Relaxed crystal structures

Ba3Al4Si (P63mc), relaxed in r2SCAN:
{"group": "P6_3mc", "cell": {"a": 5.889, "c": 14.999}, "sites": [["Ba", "2a", 0, 0, 0], ["Ba", "2b", "1/3", "2/3", 0.5946], ["Ba", "2b", "1/3", "2/3", 0.8561], ["Si", "2b", "1/3", "2/3", 0.0889], ["Al", "2b", "1/3", "2/3", 0.3593], ["Al", "6c", 0.1612, 0.8388, 0.2216]]}

TiCuAl2 (P4/mmm), relaxed in r2SCAN:
{"group": "P4/mmm", "cell": {"a": 3.924, "c": 3.752}, "sites": [["Ti", "1a", 0, 0, 0], ["Cu", "1c", 0.5, 0.5, 0], ["Al", "2e", 0, 0.5, 0.5]]}

LiAl4B3 (P-3m1), relaxed in r2SCAN:
{"group": "P-3m1", "cell": {"a": 2.969, "c": 25.527}, "sites": [["B", "2d", "1/3", "2/3", 0], ["Li", "2c", 0, 0, 0.0656], ["B", "2d", "1/3", "2/3", 0.1393], ["B", "2d", "1/3", "2/3", 0.8601], ["Al", "2c", 0, 0, 0.1969], ["Al", "2d", "1/3", "2/3", 0.284], ["Al", "2c", 0, 0, 0.3702], ["Al", "2d", "1/3", "2/3", 0.5434]]}

RuCu4Al7 (R-3m), relaxed in r2SCAN:
{"group": "R-3m", "cell": {"a": 4.141, "c": 34.815}, "sites": [["Ru", "3a", 0, 0, 0], ["Cu", "6c", 0, 0, 0.1449], ["Cu", "6c", 0, 0, 0.286], ["Al", "6c", 0, 0, 0.074], ["Al", "6c", 0, 0, 0.2169], ["Al", "6c", 0, 0, 0.3579], ["Al", "3b", 0, 0, 0.5]]}

NiCu5Al6 (P-3m1), relaxed in r2SCAN:
{"group": "P-3m1", "cell": {"a": 4.158, "c": 10.16}, "sites": [["Ni", "1a", 0, 0, 0], ["Cu", "2d", "1/3", "2/3", 0.1667], ["Cu", "2d", "1/3", "2/3", 0.6667], ["Cu", "1b", 0, 0, 0.5], ["Al", "2c", 0, 0, 0.2448], ["Al", "2d", "1/3", "2/3", 0.4159], ["Al", "2d", "1/3", "2/3", 0.9209]]}
